Relaxed structures: GaN/In0.25Ga0.75N on In0.125Ga0.875N(0001)

Each layer is strained to the substrate's lattice, and an alloy is one quasirandom cell.

Bulk In0.25Ga0.75N, strained in its (0001) plane (12 Ga, 4 In and 16 N atoms), relaxed in r2SCAN+rVV10:
32
Lattice="6.454 0 0 -3.227 5.5893 0 0 0 10.7301" pbc="T T T"
N 1.71 0.877 0.597
N 4.742 0.89 0.644
N -0.013 3.835 0.613
N 3.23 3.717 0.706
Ga 3.218 1.845 1.34
In 0.012 1.86 1.331
Ga -1.614 4.675 1.304
Ga 1.606 4.668 1.3
N -1.69 4.726 3.244
N 3.218 1.854 3.337
N 1.692 4.712 3.261
N 0.015 1.773 3.426
Ga 3.241 3.749 3.923
Ga 1.604 0.909 4.027
Ga 4.853 0.927 3.984
In -0.013 3.755 4.072
N 4.938 0.978 5.919
N 3.339 3.79 5.865
N 1.528 0.867 6.002
N -0.086 3.674 6.192
Ga -0.005 1.832 6.733
In 3.235 1.878 6.711
Ga -1.64 4.657 6.736
In 1.664 4.665 6.773
N -0.011 1.844 8.743
N -1.645 4.651 8.72
N 3.226 1.874 8.844
N 1.626 4.651 8.894
Ga 1.616 0.914 9.393
Ga 4.826 0.931 9.447
Ga -0.024 3.73 9.388
Ga 3.236 3.722 9.482

A superlattice of the two layers (42 Ga, 6 In and 48 N atoms), relaxed in r2SCAN:
96
Lattice="6.454 0 0 -3.227 5.5893 0 0 0 31.5359" pbc="T T T"
N 1.617 0.915 0.614
N 4.826 0.914 0.609
N 3.221 3.723 0.579
N -0.006 3.723 0.783
Ga 3.222 1.861 1.24
Ga -0.006 1.834 1.263
Ga -1.638 4.655 1.284
Ga 1.626 4.656 1.284
N -0.004 1.845 3.218
N 3.224 1.861 3.204
N -1.63 4.656 3.232
N 1.622 4.657 3.231
Ga 1.612 0.929 3.845
Ga 4.835 0.929 3.845
Ga -0.004 3.718 3.824
Ga 3.223 3.718 3.855
N 1.615 0.931 5.796
N 4.837 0.931 5.797
N -0.001 3.723 5.785
N 3.226 3.721 5.804
Ga -0.001 1.863 6.415
Ga 3.226 1.86 6.424
Ga -1.611 4.656 6.415
Ga 1.61 4.656 6.415
N 0.002 1.865 8.369
N 3.229 1.862 8.375
N -1.609 4.66 8.369
N 1.613 4.66 8.369
Ga 1.613 0.933 8.995
Ga 4.845 0.933 8.994
Ga 0.002 3.726 8.995
Ga 3.229 3.729 8.985
N 1.615 0.936 10.949
N 4.848 0.936 10.948
N 0.005 3.729 10.95
N 3.231 3.732 10.934
Ga 0.004 1.869 11.585
Ga 3.233 1.873 11.556
Ga -1.613 4.659 11.564
Ga 1.622 4.66 11.565
N 0.005 1.871 13.55
N 3.235 1.879 13.502
N -1.615 4.658 13.515
N 1.627 4.66 13.515
Ga 1.642 0.931 14.128
Ga 4.825 0.931 14.137
Ga 0.007 3.755 14.145
Ga 3.232 3.727 14.16
N 1.729 0.89 16.06
N 4.746 0.889 16.075
N 3.235 3.724 16.132
N 0.011 3.849 16.089
Ga -1.606 4.683 16.742
In 0.016 1.862 16.764
Ga 3.233 1.857 16.785
Ga 1.626 4.678 16.757
N -1.687 4.729 18.689
N 1.704 4.719 18.718
N 3.228 1.86 18.788
N 0.019 1.777 18.867
Ga 4.861 0.934 19.433
Ga 3.25 3.753 19.373
Ga 1.609 0.914 19.466
In -0.007 3.759 19.506
N 3.34 3.79 21.319
N 1.528 0.867 21.448
N 4.939 0.979 21.371
N -0.085 3.675 21.632
Ga -0.004 1.835 22.174
In 3.233 1.877 22.154
Ga -1.637 4.658 22.178
In 1.662 4.664 22.215
N -0.013 1.844 24.191
N -1.646 4.65 24.168
N 3.22 1.871 24.292
N 1.62 4.649 24.341
Ga 1.61 0.912 24.841
Ga -0.029 3.727 24.836
Ga 4.823 0.93 24.886
Ga 3.233 3.72 24.917
N 1.7 0.874 26.783
N 4.736 0.887 26.815
N -0.022 3.83 26.801
N 3.224 3.714 26.873
Ga 3.214 1.846 27.503
In -0.002 1.853 27.517
Ga -1.629 4.67 27.485
Ga 1.605 4.667 27.464
N -1.716 4.717 29.437
N 1.697 4.713 29.425
N 3.215 1.856 29.5
N -0.008 1.757 29.623
Ga 3.217 3.734 30.124
Ga 1.613 0.915 30.186
Ga 4.823 0.913 30.175
In -0.008 3.759 30.203

A superlattice of the two layers (41 Ga, 7 In and 48 N atoms), relaxed in r2SCAN:
96
Lattice="6.454 0 0 -3.227 5.5893 0 0 0 31.5359" pbc="T T T"
N -0.015 1.836 0.612
N -1.643 4.649 0.623
N 3.218 1.856 0.762
N 1.611 4.649 0.795
Ga 1.588 0.914 1.298
Ga 4.843 0.932 1.339
Ga -0.03 3.703 1.276
Ga 3.23 3.72 1.35
N -0.019 3.711 3.239
N 1.598 0.919 3.252
N 4.838 0.93 3.28
N 3.227 3.72 3.287
Ga -0.006 1.858 3.889
Ga 3.216 1.852 3.88
Ga 1.599 4.647 3.869
Ga -1.617 4.651 3.89
N -0.003 1.861 5.834
N 3.219 1.857 5.83
N -1.615 4.655 5.834
N 1.605 4.652 5.822
Ga 4.835 0.925 6.443
Ga 3.22 3.723 6.442
Ga 1.609 0.928 6.452
Ga -0.003 3.723 6.452
N 1.611 0.93 8.399
N 4.841 0.929 8.392
N 0 3.726 8.398
N 3.225 3.727 8.392
Ga -0.002 1.863 9.016
Ga 3.228 1.863 9.007
Ga -1.614 4.655 9.016
Ga 1.613 4.657 9.016
N 0.001 1.866 10.964
N 3.232 1.866 10.951
N -1.61 4.658 10.965
N 1.616 4.66 10.965
Ga 1.622 0.937 11.57
Ga 4.839 0.936 11.579
Ga 0.004 3.729 11.589
Ga 3.229 3.723 11.58
N 1.629 0.942 13.511
N 4.838 0.94 13.526
N 0.008 3.731 13.545
N 3.232 3.721 13.527
Ga 0.012 1.852 14.13
Ga -1.617 4.675 14.13
Ga 1.632 4.67 14.147
Ga 3.229 1.864 14.173
N 0.018 1.767 16.056
N 3.226 1.862 16.148
N -1.686 4.724 16.056
N 1.705 4.712 16.086
Ga 4.875 0.941 16.733
Ga 3.251 3.752 16.726
Ga 1.593 0.922 16.768
In -0.006 3.723 16.808
N 1.521 0.882 18.747
N 4.959 0.999 18.667
N 3.344 3.795 18.654
N -0.08 3.679 18.932
In 3.239 1.874 19.449
Ga 0.003 1.847 19.494
Ga -1.63 4.669 19.478
In 1.663 4.682 19.509
N -0.004 1.853 21.496
N -1.634 4.661 21.462
N 3.232 1.878 21.584
N 1.631 4.661 21.632
Ga 1.624 0.921 22.132
Ga -0.016 3.74 22.127
Ga 4.831 0.937 22.184
Ga 3.243 3.728 22.207
N 1.715 0.88 24.065
N 4.745 0.893 24.111
N -0.009 3.841 24.081
N 3.234 3.721 24.163
In 0.015 1.863 24.784
Ga 3.222 1.851 24.796
Ga -1.613 4.678 24.76
Ga 1.612 4.671 24.756
N -1.694 4.726 26.7
N 1.694 4.713 26.717
N 3.217 1.856 26.792
N 0.014 1.773 26.88
Ga 4.85 0.928 27.429
Ga 3.24 3.748 27.377
Ga 1.604 0.911 27.471
In -0.014 3.757 27.51
N 3.334 3.783 29.322
N 1.526 0.862 29.443
N 4.93 0.975 29.362
N -0.091 3.672 29.628
Ga -0.009 1.829 30.152
In 3.229 1.868 30.158
Ga -1.641 4.655 30.173
In 1.655 4.663 30.208
